Relaxed point defects in MoSiAl (P3212)

Each is one defect in a periodic cell, named by the atoms that it adds and removes. Nearby atoms may have rearranged, and its site needn't be the most stable one. Unless it was free, the lattice is the bulk crystal's, which may come from another functional.

One interstitial H atom (Al3HMo3Si3), relaxed in r2SCAN with the lattice free:
10
Lattice="2.3636 -4.1265 -0.014 -7.1191 4.1103 0 -2.3831 4.0928 -6.5906" pbc="T T T"
Al -1.129 0.563 -5.614
Mo -3.54 1.955 -5.614
Si -5.897 3.316 -5.614
Al -6.043 4.61 -3.461
Si -3.546 3.32 -3.434
Mo -8.267 6.083 -3.394
H -2.509 1.382 -2.312
Al 0.047 -1.281 -1.163
Mo -2.34 -0.092 -1.23
Si -4.706 1.312 -1.19
